Relaxed surfaces of InZnIO6 (P321)

Miller indices refer to the conventional cell with roughly a = 8.7 Å, c = 4.8 Å. A slab's termination, or an adsorbate's site, needn't be the most stable one. Unless it was free, the lattice is the bulk crystal's, which may come from another functional.

A (10-10) slab (6 I, 6 In, 36 O and 6 Zn atoms), relaxed in r2SCAN+rVV10:
54
Lattice="4.7576 0 0 0 8.664 0 0 0 29.93" pbc="T T F"
O 1.728 7.383 7.513
O 4.05 8.491 7.556
O 1.849 1.587 7.834
I 2.558 0.05 8.55
In 0.187 6.798 8.694
Zn 2.531 2.909 9.16
O 3.7 4.384 9.529
O 3.235 7.247 9.653
O 3.351 1.237 9.804
O 1.119 8.44 9.902
O 1.053 5.594 10.256
O 1.037 2.907 10.439
I 4.727 4.298 11.096
In 0.091 1.062 11.243
Zn 2.31 6.796 11.284
O 3.731 2.917 11.878
O 3.705 5.586 12.008
O 3.511 8.389 12.243
O 1.067 4.437 12.644
O 1.419 1.304 12.894
O 1.36 7.305 12.981
Zn 2.377 3.085 13.333
I 2.46 8.649 13.751
In 4.749 5.892 13.922
O 3.505 1.426 14.317
O 3.371 4.369 14.637
O 3.483 7.412 14.719
O 1.275 3.08 15.211
O 1.387 0.037 15.293
O 1.252 5.758 15.613
In 0.008 1.56 16.008
I 2.297 4.317 16.179
Zn 2.38 7.416 16.597
O 3.397 2.973 16.949
O 3.339 5.636 17.036
O 3.691 0.105 17.286
O 1.247 4.057 17.687
O 1.053 1.254 17.922
O 1.026 7.249 18.052
Zn 2.448 2.465 18.646
In 4.666 5.394 18.687
I 0.031 8.63 18.834
O 3.72 7.239 19.491
O 3.705 1.262 19.674
O 3.638 4.108 20.028
O 1.407 5.569 20.126
O 1.522 2.915 20.277
O 1.058 0.052 20.401
Zn 2.227 7.241 20.77
In 4.571 2.466 21.236
I 2.199 4.382 21.38
O 2.909 5.919 22.096
O 3.029 3.051 22.417
O 0.707 4.159 22.374

A (11-21) slab (12 I, 12 In, 72 O and 12 Zn atoms), relaxed in r2SCAN+rVV10 with the first 41 atoms held:
108
Lattice="9.8843 0 0 -1.5072 9.7687 0 0 0 26.846" pbc="T T F"
I 3.414 0.139 11.318
O 6.281 8.639 11.299
I -0.341 3.444 11.376
O 4.994 4.774 11.469
O 1.597 8.081 11.501
O 8.986 1.693 11.684
In 6.975 0.864 11.766
In -0.21 7.025 11.766
O 3.607 9.522 11.975
In 3.178 3.706 12.111
O 1.221 2.93 12.25
O 7.58 6.476 12.174
Zn 6.826 4.618 12.276
Zn 3.523 7.45 12.276
Zn 0.739 0.862 12.693
O -1.301 8.694 12.702
O 6.254 2.581 12.757
O 2.644 5.658 12.912
I 6.87 8.011 12.949
O 2.773 0.494 13.032
O 8.797 4.04 12.975
O 5.245 7.165 13.27
O 6.247 9.648 13.576
O 0.303 6.564 13.831
O 3.946 3.095 13.979
O 2.651 7.803 14.231
O 6.152 4.599 14.259
O 0.194 1.541 14.503
I 5.704 2.81 14.521
I 1.949 6.114 14.579
O 5.394 0.983 14.704
O 7.284 7.445 14.672
O 1.392 4.363 14.887
In 9.265 3.534 14.969
In 2.08 9.696 14.969
O 7.405 2.423 15.178
In 5.468 6.376 15.314
O -0.014 9.147 15.377
Zn 7.32 0.352 15.479
O 3.511 5.601 15.453
Zn -0.768 7.288 15.479
O 8.014 7.351 7.115
O 5.353 1.235 7.424
O 2.136 3.32 7.637
O 7.871 2.635 7.67
O 0.156 9.003 7.842
I 7.111 0.871 7.937
O 3.935 5.989 8.088
I -0.411 7.275 8.127
O 2.471 2.13 8.165
O -0.58 5.351 8.213
O 1.409 6.784 8.342
O 5.101 8.705 8.339
In 7.436 4.34 8.66
In 3.218 7.952 8.659
O 8.844 0.131 8.893
O 5.279 3.801 8.91
Zn 1.252 4.656 8.943
In 0.815 0.939 8.957
Zn 4.483 1.954 9.008
O 6.331 6.051 9.416
Zn 6.655 8.053 9.422
O 2.379 9.677 9.514
O 6.542 1.333 9.695
O 0.299 2.957 9.678
I 4.564 5.343 9.694
O -1.081 7.542 9.811
O 2.911 4.502 10.067
O 3.994 6.992 10.429
O 7.863 3.89 10.669
O 1.624 0.4 10.81
O 3.852 1.942 10.993
O 0.355 5.144 10.959
O 2.521 1.645 15.905
Zn 2.987 3.588 15.981
O 8.597 5.212 16.043
I 0.798 0.926 16.17
O 5.002 3.169 16.244
O 1.175 6.734 16.154
O 4.981 8.326 16.196
O 9.042 0.067 16.451
O 0.178 2.577 16.808
O 2.595 9.187 17.002
O 6.263 5.613 17.11
O 6.475 0.747 17.491
O 8.451 7.287 17.453
I 8.039 5.451 17.844
O 1.239 0.358 17.891
O 2.507 4.422 17.936
I 4.228 8.789 17.892
In 5.819 2.632 18.127
O 7.74 3.56 18.121
In 1.499 6.476 18.196
O 3.644 6.971 18.183
O -0.15 5.11 18.502
In 7.746 9.003 18.498
Zn 9.46 2.573 18.75
Zn 1.517 9.696 18.734
O 3.658 1.944 18.791
O 5.776 8.175 18.759
Zn 5.326 6.041 18.854
O 4.871 4.143 19.232
O 0.798 8.022 19.281
O 7.281 5.924 19.438
O 3.442 9.413 19.411
O 8.81 0.949 19.467
I 2.917 3.491 19.504
O 1.229 2.798 19.753

A (10-10) slab (9 I, 9 In, 54 O and 9 Zn atoms), relaxed in r2SCAN+rVV10 with the first 35 atoms held:
81
Lattice="4.7576 0 0 0 8.664 0 0 0 37.4332" pbc="T T F"
In 0 5.932 13.984
O 3.474 1.428 14.281
O 3.379 4.394 14.673
O 3.474 7.459 14.668
O 1.378 0.062 15.257
O 1.284 3.127 15.262
O 1.284 5.76 15.649
In 0 1.6 15.946
I 2.336 4.332 16.216
Zn 2.379 7.408 16.541
O 3.379 2.965 16.933
O 3.379 5.637 17.041
O 3.716 0.1 17.178
O 1.284 4.108 17.736
O 1.041 1.282 17.861
O 1.041 7.282 18.034
I 0 0 18.717
Zn 2.379 2.512 18.717
In 0 5.465 18.717
O 3.716 7.282 19.399
O 3.716 1.282 19.572
O 3.474 4.108 19.697
O 1.041 0.1 20.255
O 1.378 5.637 20.393
O 1.378 2.965 20.5
Zn 2.379 7.408 20.892
I 2.422 4.332 21.218
In 0 1.6 21.487
O 3.474 5.76 21.784
O 3.379 0.062 22.176
O 3.474 3.127 22.171
O 1.378 4.394 22.76
O 1.284 7.459 22.765
O 1.284 1.428 23.152
In 0 5.932 23.449
O 1.693 7.433 7.502
O 4.019 8.538 7.546
O 1.821 1.641 7.831
I 2.527 0.098 8.539
In 0.162 6.845 8.695
Zn 2.504 2.957 9.164
O 3.664 4.433 9.561
O 3.2 7.283 9.636
O 3.325 1.283 9.793
O 1.091 8.491 9.886
O 1.017 5.641 10.272
O 1.012 2.959 10.45
I 4.701 4.343 11.122
In 0.065 1.109 11.227
Zn 2.307 6.806 11.277
O 3.709 2.954 11.893
O 3.689 5.623 12.049
O 3.463 8.429 12.194
O 1.048 4.471 12.671
O 1.377 1.343 12.887
O 1.327 7.328 12.964
Zn 2.361 3.125 13.352
I 2.427 0.011 13.708
I 2.33 0.011 23.725
Zn 2.396 3.125 24.081
O 3.38 1.343 24.546
O 3.431 7.328 24.469
O 3.71 4.471 24.762
O 1.295 8.429 25.239
O 1.068 5.623 25.385
O 1.049 2.954 25.54
In 4.693 1.109 26.206
Zn 2.451 6.806 26.157
I 0.056 4.343 26.311
O 3.746 2.959 26.984
O 3.74 5.641 27.161
O 3.667 8.491 27.547
O 1.433 1.283 27.64
O 1.558 7.283 27.797
O 1.093 4.433 27.872
Zn 2.254 2.957 28.269
In 4.595 6.845 28.738
I 2.23 0.098 28.894
O 2.937 1.641 29.603
O 3.065 7.433 29.931
O 0.739 8.538 29.887
